Relaxed structures: amorphous Hf67W33 oxide

A learned potential made each cell by melting and quenching, and DFT then relaxed it at 0 K.

A cell of the glass, with its volume free (Hf20O70W10), relaxed in r2SCAN+rVV10:
100
Lattice="10.9496 0 0 0 10.9496 0 0 0 10.9496" pbc="T T T"
Hf 7.49 8.176 0.044
W 6.185 0.053 0.1
O 1.786 0.559 0.156
W 5.787 3.48 0.314
O 7.674 3.817 0.317
O 8.915 6.751 0.398
O 0.91 6.006 0.548
O 4.165 6.456 0.511
O 8.687 9.764 0.594
Hf 2.536 5.118 0.893
Hf 8.925 2.198 0.969
O 3.103 8.786 1.094
O 5.995 9.398 1.158
O 4.356 2.955 1.332
O 0.155 8.495 1.437
O 7.003 1.086 1.519
O 6.68 7.029 1.504
O 10.213 0.85 1.588
Hf 8.103 5.466 1.746
O 9.664 4.048 1.96
O 6.162 4.533 2.012
Hf 4.757 7.705 2.046
Hf 9.891 10.03 2.219
O 2.11 3.868 2.443
O 2.774 6.516 2.624
Hf 1.793 8.442 2.643
O 4.933 0.686 3.098
O 8.414 2.297 3.108
O 9.295 6.64 3.071
Hf 3.688 2.419 3.254
O 3.711 8.831 3.514
O 0.623 9.922 3.465
O 8.418 10.326 3.509
Hf 6.893 0.903 3.636
O 2.614 0.765 3.744
O 4.141 4.527 3.651
O 0.019 2.148 3.8
W 9.767 3.423 3.797
O 7.805 4.808 3.806
O 5.574 6.656 3.771
W 5.936 4.91 4.007
O 0.036 4.893 4.077
Hf 2.162 5.098 4.093
O 0.986 7.295 4.232
O 5.727 2.727 4.262
W 10.224 6.846 4.612
Hf 4.212 10.446 4.626
O 6.271 10.167 4.734
Hf 0.919 0.455 4.866
O 2.55 3.103 4.891
O 9.404 8.341 5.093
O 7.829 1.094 5.495
O 9.301 3.474 5.583
Hf 8.151 9.95 5.634
O 10.073 10.814 5.657
O 5.743 4.579 5.793
O 4.569 1.13 5.916
O 2.341 10.311 5.861
O 2.211 5.267 6.13
O 0.51 1.846 6.33
O 10.426 6.134 6.276
W 5.268 2.749 6.368
O 7.909 5.844 6.41
O 4.559 9.193 6.439
Hf 9.395 1.653 6.68
Hf 1.936 3.219 6.833
O 1.848 7.976 7.027
O 7.44 8.466 7.001
W 3.043 9.299 7.341
O 3.916 3.293 7.435
O 6.543 2.446 7.46
O 5.311 6.353 7.53
O 0.497 4.264 7.695
Hf 9.419 4.817 7.672
W 7.058 6.823 7.665
O 8.581 10.863 7.728
Hf 1.31 6.163 7.763
O 9.141 2.942 8.136
O 2.763 10.678 8.465
O 1.665 2.034 8.577
O 8.048 5.79 8.844
O 10.592 6.253 8.885
O 3.719 8.433 9.015
O 2.658 5.764 9.151
Hf 4.455 6.561 9.417
O 10.659 0.201 9.505
O 6.342 7.447 9.533
O 9.177 8.645 9.465
W 9.038 10.502 9.47
O 6.866 10 9.697
O 1.136 8.625 9.829
O 5.196 4.593 10.038
O 8.228 1.004 10.34
O 5.897 1.938 10.339
W 1.145 2.032 10.254
Hf 2.621 9.779 10.354
O 10.461 2.699 10.61
Hf 10.744 7.364 10.572
O 4.457 10.916 10.736
O 2.171 3.379 10.793

A cell of the glass, with its volume free (Hf20O70W10), relaxed in r2SCAN+rVV10:
100
Lattice="11.0684 0 0 0 11.0684 0 0 0 11.0684" pbc="T T T"
O 0.805 9.955 0.021
O 3.611 4.663 0.103
O 9.336 4.412 0.32
Hf 5.538 8.043 0.442
O 3.571 8.045 0.521
W 4.132 0.871 0.636
Hf 1.634 8.058 0.692
O 10.628 1.631 0.933
O 8.366 6.866 0.92
O 2.337 1.019 1.006
Hf 5.15 4.34 1.344
O 7.144 9.136 1.328
O 4.681 2.354 1.548
O 1.492 6.185 1.517
O 4.693 10.541 1.472
O 10.617 7.672 1.645
W 8.878 8.71 1.599
Hf 0.712 0.08 1.72
O 5.898 6.344 1.657
O 9.809 10.184 2.041
O 1.525 9.27 2.314
Hf 7.668 5.913 2.643
O 6.781 4.088 2.805
O 3.8 4.824 2.841
W 0.236 6.307 2.854
O 9.694 5.516 3.015
O 9.795 2.88 3.282
O 8.508 7.988 3.335
O 1.333 0.262 3.612
O 2.364 2.756 3.919
O 1.328 5.148 3.932
O 0.561 7.5 4.108
W 2.956 4.392 4.346
O 6.874 6.011 4.444
Hf 1.29 9.414 4.444
O 7.664 2.012 4.682
O 10.397 0.886 4.934
W 9.498 2.552 4.944
Hf 6.634 3.786 4.871
O 6.055 8.413 4.855
O 3.159 9.189 4.933
O 4.653 3.47 4.956
O 4.14 6.075 5.041
O 5.683 0.384 5.14
Hf 1.351 1.506 5.206
O 10.431 9.364 5.232
Hf 8.681 8.383 5.418
O 0.123 3.219 5.622
O 8.572 4.195 5.566
Hf 4.847 9.835 5.706
W 5.62 6.816 5.779
O 3.078 1.395 6.237
O 1.284 10.627 6.211
O 2.587 4.202 6.31
O 9.731 6.921 6.29
O 8.382 10.18 6.271
Hf 7.177 0.792 6.47
O 6.17 5.183 6.547
O 7.313 7.353 6.735
O 9.061 1.569 6.826
Hf 10.29 10.89 6.775
O 6.314 2.697 6.865
Hf 4.232 2.978 6.92
O 1.599 7.552 6.965
O 4.506 7.827 6.962
Hf 8.325 5.557 7.114
O 0.71 1.518 7.356
O 6.114 10.171 7.373
O 10.254 4.856 7.497
Hf 0.712 3.592 7.628
O 3.772 10.079 7.609
W 2.857 8.326 7.931
O 10.39 8.832 7.942
Hf 2.449 0.629 8.069
O 4.507 1.346 8.099
Hf 10.909 6.708 8.091
O 6.987 0.892 8.591
O 2.53 2.917 8.595
O 4.864 4.056 8.606
O 7.767 4.382 8.693
O 1.327 5.322 8.656
O 1.742 9.625 8.725
O 9.048 6.571 8.949
W 5.404 10.946 8.947
O 10.416 0.035 8.979
O 3.253 7.063 9.111
Hf 6.541 2.884 9.201
Hf 3.175 4.816 9.343
O 10.901 3.007 9.46
W 10.719 9.468 9.661
O 3.55 0.125 9.94
O 0.509 7.678 9.937
O 5.654 9.551 10.035
O 6.241 6.896 10.097
O 8.297 2.118 10.29
Hf 7.823 5.744 10.313
O 5.593 1.295 10.453
O 9.292 9.119 10.719
W 9.821 2.776 10.844
O 6.503 4.137 10.897

A cell of the glass, with its volume free (Hf20O70W10), relaxed in r2SCAN+rVV10:
100
Lattice="11.3709 0 0 0 11.3709 0 0 0 11.3709" pbc="T T T"
O 4.699 4.217 0.048
O 11.053 3.186 0.298
Hf 6.435 8.916 0.36
O 4.408 9.312 0.387
O 4.601 1.237 0.469
O 8.106 3.047 0.467
W 2.788 8.165 0.535
O 2.574 2.869 0.632
O 10.327 10.074 0.644
O 1.04 8.516 0.779
O 8.435 8.012 0.944
O 5.911 7.015 0.987
O 1.211 5.384 1.226
O 7.554 10.501 1.156
W 1.105 3.679 1.312
O 9.851 1.171 1.43
W 9.137 9.481 1.801
O 8.259 5.209 1.951
W 7.843 3.436 2.263
O 3.294 8.16 2.3
Hf 7.248 6.826 2.566
O 7.504 1.526 2.697
O 6.889 8.82 2.733
O 4.668 10.493 2.698
O 0.811 3.237 3.036
O 10.224 8.762 3.059
Hf 6.666 10.975 3.138
O 6.353 3.901 3.199
O 9.332 3.239 3.264
O 3.452 4.343 3.335
O 8.736 10.696 3.339
Hf 9.513 1.215 3.553
O 1.769 9.791 3.558
O 5.628 6.569 3.663
W 3.536 9.508 3.69
O 11.169 0.332 3.972
O 2.863 1.856 4.188
O 5.616 0.869 4.401
Hf 4.976 4.861 4.473
Hf 2.031 3.899 4.608
O 8.018 6.87 4.591
Hf 11.353 9.835 4.568
O 4.234 8.25 4.725
O 6.729 9.939 4.944
O 0.376 5.109 5.02
O 3.678 10.705 5.216
W 4.174 1.456 5.285
O 0.546 7.879 5.298
Hf 6.258 7.89 5.299
O 8.707 1.037 5.459
O 4.844 3.084 5.641
O 3.318 5.457 5.628
O 8.973 3.806 6.035
O 6.19 5.748 6.034
O 10.02 9.835 6.135
W 0.233 6.414 6.229
O 1.04 10.543 6.188
Hf 8.178 5.553 6.255
Hf 8.127 10.458 6.348
O 1.961 3.122 6.425
O 9.931 6.459 6.879
O 3.51 1.021 6.992
O 5.098 7.932 7.02
O 7.523 8.572 6.985
Hf 9.265 2.117 7.079
Hf 2.845 10.223 7.09
O 2.512 8.33 7.174
Hf 3.491 6.623 7.258
O 1.392 6.034 7.523
O 11.231 1.684 7.568
O 6.588 10.976 7.643
Hf 11.068 10.873 7.724
O 9.123 0.156 7.862
Hf 1.911 1.966 7.96
O 7.564 2.331 8.14
O 7.778 4.94 8.217
Hf 6.035 9.07 8.386
O 1.725 11.322 8.509
O 4.225 9.964 8.582
O 4.357 5.942 8.884
O 11.14 9.552 9.141
Hf 6.596 0.821 9.246
O 4.555 1.099 9.427
O 2.833 2.92 9.474
W 7.671 3.82 9.607
O 9.432 3.216 9.687
O 6.087 2.825 9.956
O 6.26 7.823 9.961
O 6.195 10.393 10.209
O 10.972 0.711 10.314
O 2.48 9.127 10.268
Hf 3.826 10.812 10.441
O 8.269 0.916 10.456
O 7.101 5.167 10.641
Hf 5.232 6.052 10.651
W 4.134 2.614 10.802
Hf 0.673 10.156 10.78
W 9.75 1.739 11.116
O 2.144 0.047 11.272
O 3.264 6.586 11.288

A cell of the glass, with its volume free (Hf20O70W10), relaxed in r2SCAN+rVV10:
100
Lattice="11.2969 0 0 0 11.2969 0 0 0 11.2969" pbc="T T T"
O 0.046 4.327 0.116
Hf 4.427 6.193 0.103
W 9.345 7.453 0.082
O 6.717 10.798 0.096
O 10.01 9.104 0.318
O 0.855 11.222 0.373
O 8.994 5.476 0.46
O 6.014 5.175 0.7
O 5.61 7.847 0.671
W 7.748 0.675 0.776
O 9.533 2.553 1.331
W 2.515 2.976 1.321
O 3.625 4.36 1.603
O 8.395 7.512 1.63
Hf 10.481 10.735 1.573
O 6.653 1.814 1.651
Hf 7.449 5.661 1.894
O 0.979 3.347 2.109
O 2.95 1.48 2.227
O 3.869 6.877 2.246
O 4.011 9.67 2.183
O 8.618 11.168 2.218
W 5.122 8.371 2.334
O 0.046 0.863 2.746
O 7.965 4.084 2.878
O 6.693 9.192 2.887
O 11.001 9.244 2.965
Hf 10.425 2.702 3.13
O 6.158 6.486 3.272
Hf 6.82 2.567 3.532
O 5.213 3.607 3.571
Hf 4.22 5.293 3.553
O 6.027 0.586 4.017
Hf 1.853 1.016 3.966
O 10.399 4.6 4.049
O 8.884 2.051 4.294
O 2.469 4.996 4.328
O 5.048 8.434 4.63
O 0.635 2.492 4.658
W 0.372 9.055 4.656
Hf 6.608 10.11 4.665
O 10.95 7.148 4.838
O 2.068 8.469 4.844
O 0.791 10.79 4.779
O 8.371 6.041 4.898
O 3.264 11.078 4.908
O 3.172 2.274 4.958
Hf 6.554 6.832 5.275
W 10.094 5.662 5.44
O 4.911 5.694 5.476
Hf 4.729 1.198 5.707
O 6.545 2.319 5.66
Hf 1.955 3.733 5.718
O 8.302 10.826 5.682
O 7.371 8.548 5.865
Hf 3.673 9.373 5.855
Hf 8.309 1.458 6.094
O 10.728 9.319 6.199
O 5.326 10.539 6.241
O 0.304 4.849 6.418
O 9.212 4.48 6.873
Hf 8.932 9.146 6.959
O 9.458 7.144 7.153
O 9.828 1.76 7.321
O 3.3 4.155 7.265
O 6.733 6.268 7.322
O 3.912 7.414 7.338
O 1.336 2.408 7.397
O 4.198 1.618 7.531
Hf 4.789 5.474 7.571
O 2.64 9.559 7.62
O 6.033 3.784 7.711
Hf 10.909 3.448 7.912
O 7.387 1.442 8.131
Hf 8.495 5.838 8.307
O 8.697 10.261 8.508
Hf 2.908 2.579 8.672
O 1.468 6.804 8.728
W 2.763 8.035 8.695
O 11.148 11.214 8.948
W 6.576 2.827 9.088
O 1.335 4.181 9.064
Hf 9.235 0.758 9.185
O 10.262 5.073 9.194
O 2.57 0.606 9.41
O 4.597 5.486 9.537
O 7.761 4.233 9.597
O 10.391 2.473 9.651
O 8.407 7.34 9.836
O 5.071 2.547 9.935
O 1.575 9.128 9.912
W 1.246 10.881 9.967
O 3.84 7.925 10.082
W 0.812 5.458 10.279
O 7.894 1.969 10.523
O 2.464 2.705 10.865
O 11.067 6.914 10.941
Hf 9.417 3.635 10.973
O 2.327 5.808 11.146
O 9.484 0.238 11.176

A cell of the glass, with its volume free (Hf21O72W10), relaxed in r2SCAN+rVV10:
103
Lattice="11.3084 0 0 0 11.3084 0 0 0 11.3084" pbc="T T T"
W 4.236 4.867 0.114
Hf 10.492 11.027 0.131
O 3.228 6.33 0.217
Hf 2.738 1.424 0.393
Hf 7.447 9.975 0.522
Hf 10.63 2.902 0.712
O 8.579 3.167 0.837
O 10.872 6.979 0.818
O 5.475 10.381 0.807
O 4.884 1.634 0.916
O 1.12 10.95 0.909
O 7.573 8.147 1.136
Hf 1.642 7.219 1.287
O 1.317 2.683 1.409
O 7.936 5.52 1.515
O 9.343 10.136 1.512
O 10.293 1.146 1.675
O 4.146 4.305 1.861
O 2.938 8.544 1.931
W 5.241 0.362 2.14
O 3.231 0.473 2.201
O 1.603 5.61 2.395
O 7.137 11.029 2.352
Hf 2.071 10.129 2.531
O 10.546 3.892 2.577
Hf 8.452 4.017 2.821
O 5.565 6.534 2.817
Hf 7.466 7.121 2.776
O 0.539 8.696 2.816
Hf 9.037 0.226 2.994
O 8.24 2.041 3.129
Hf 1.202 3.863 3.119
O 4.603 10.141 3.393
O 5.716 1.34 3.617
O 8.945 8.437 3.641
O 6.489 3.871 3.719
Hf 4.888 4.967 3.657
O 8.658 5.805 3.794
W 10.606 8.564 4.237
O 10.403 10.622 4.182
O 1.508 2.053 4.358
O 2.957 4.399 4.446
O 10.937 6.846 4.582
O 1.821 10.495 4.563
O 6.496 8.183 4.674
Hf 7.182 2.181 4.896
W 5.233 9.47 4.952
O 8.697 3.581 5.135
O 0.433 4.334 5.061
O 8.357 0.538 5.161
O 3.733 0.931 5.382
Hf 9.82 5.249 5.412
W 1.924 0.732 5.47
O 5.345 5.864 5.503
O 3.853 8.742 5.641
O 10.618 9.019 6.022
O 5.852 10.817 6.033
W 2.068 4.478 6.126
O 8.215 6.652 6.109
Hf 9.697 10.822 6.262
O 0.235 0.623 6.405
O 6.01 2.458 6.625
O 1.96 6.088 6.644
W 6.528 6.741 6.553
O 3.59 3.878 7.047
O 8.165 9.781 7.142
Hf 4.571 0.901 7.269
O 10.151 5.422 7.285
O 2.421 0.975 7.397
O 6.038 8.295 7.361
O 1.13 3.407 7.503
O 6.53 5.547 7.9
O 9.748 0.398 8.11
W 6.679 10.067 8.186
Hf 5.782 3.668 8.285
O 4.882 10.529 8.294
O 7.081 0.565 8.403
Hf 0.304 1.37 8.399
O 2.587 9.223 8.41
O 10.161 2.84 8.463
O 4.549 2.151 8.831
Hf 11.05 4.685 8.833
Hf 2.752 3.414 9.005
Hf 8.643 1.564 9.339
O 11.068 6.849 9.282
O 4.38 4.697 9.421
O 7.389 3.296 9.463
O 0.499 10.796 9.481
O 1.535 4.797 9.654
O 7.042 9.431 9.788
O 1.708 1.864 9.853
W 2.011 9.843 9.887
O 8.486 6.584 10.259
O 10.533 1.545 10.454
O 9.869 9.192 10.466
O 10.117 4.462 10.649
W 10.054 7.419 10.587
O 3.205 11.031 10.574
O 8.437 0.232 10.817
O 1.468 8.429 10.882
Hf 8.007 4.722 10.996
O 3.328 3.271 11.052
O 5.996 5.126 11.283

A cell of the glass, with its volume free (Hf20O70W10), relaxed in r2SCAN+rVV10:
100
Lattice="11.3931 0 0 0 11.3931 0 0 0 11.3931" pbc="T T T"
W 3.485 1.056 0.108
O 4.9 7.354 0.054
O 9.16 4.532 0.194
O 4.425 4.565 0.15
Hf 0.237 10.577 0.198
O 2.067 9.351 0.266
W 6.545 8.139 0.388
O 0.525 4.354 0.53
O 9.753 10.055 0.465
O 10.809 6.658 0.617
O 2.321 6.788 0.728
O 1.967 0.414 0.903
O 7.798 6.993 0.946
Hf 0.714 2.326 1.208
O 6.964 2.89 1.168
O 7.414 0.271 1.286
Hf 7.492 4.906 1.267
O 10.823 0.723 1.691
O 4.445 1.286 1.706
W 10.673 5.231 1.732
Hf 3.949 5.875 1.693
O 6.252 9.223 1.783
O 0.398 9.665 2.143
Hf 9.286 11.013 2.129
Hf 2.057 8.525 2.18
O 10.69 3.266 2.37
O 5.873 5.442 2.414
O 3.934 7.699 2.641
O 1.922 2.249 2.715
O 8.948 5.021 2.71
Hf 6.44 1.424 2.784
O 3.229 10.169 2.755
O 0.253 5.831 3.013
O 3.505 4.66 3.087
O 8.48 1.186 3.328
Hf 3.051 0.801 3.354
Hf 4.99 9.364 3.412
Hf 9.094 3.076 3.609
O 5.601 11.244 3.681
O 6.997 3.159 3.809
O 9.861 10.051 3.87
O 1.145 11.383 4.034
O 4.524 2.3 4.093
Hf 5.207 4.342 4.072
O 1.277 8.406 4.088
W 0.251 9.892 4.322
O 6.457 8.122 4.357
O 7.053 5.288 5.134
O 4.686 6.1 5.062
O 4.046 9.038 5.216
O 3.187 0.71 5.379
O 9.317 3.368 5.462
W 6.231 6.86 5.591
O 5.425 3.482 6.041
W 4.106 2.09 6.13
O 0.265 9.82 6.141
Hf 7.53 3.498 6.341
O 8.116 7.229 6.395
O 7.485 1.597 6.923
O 2.817 3.065 6.879
W 4.004 8.888 6.994
O 5.447 7.499 7.14
O 2.486 7.884 7.174
O 5.386 10.142 7.289
O 4.786 1.238 7.498
O 2.812 10.308 7.626
O 10.02 0.478 7.758
O 7.768 4.669 7.823
O 10.597 8.044 7.805
W 8.825 7.931 7.872
O 8.186 9.594 7.885
Hf 1.006 9.154 7.992
Hf 7.977 0.196 8.137
O 0.838 2.1 8.393
O 4.544 3.922 8.861
Hf 4.512 10.997 8.922
Hf 2.526 3.046 8.978
O 9.819 3.09 9.04
W 10.656 1.547 9.081
O 4.159 8.917 9.167
O 10.506 5.599 9.298
O 8.283 6.978 9.253
O 6.409 0.225 9.447
O 3.21 1.087 9.529
O 1.927 4.771 9.501
O 0.458 10.243 9.544
Hf 8.702 4.83 9.585
O 1.444 7.627 9.551
O 8.838 0.837 9.92
O 7.256 3.054 9.872
W 5.543 3.852 10.317
Hf 0.619 5.93 10.408
O 7.067 9.135 10.489
Hf 3.067 8.088 10.591
O 6.75 5.28 10.666
O 11.37 1.226 10.767
O 5.178 2.087 10.843
Hf 7.205 1.32 10.974
O 4.287 10.869 11.029
O 2.436 2.631 11.167
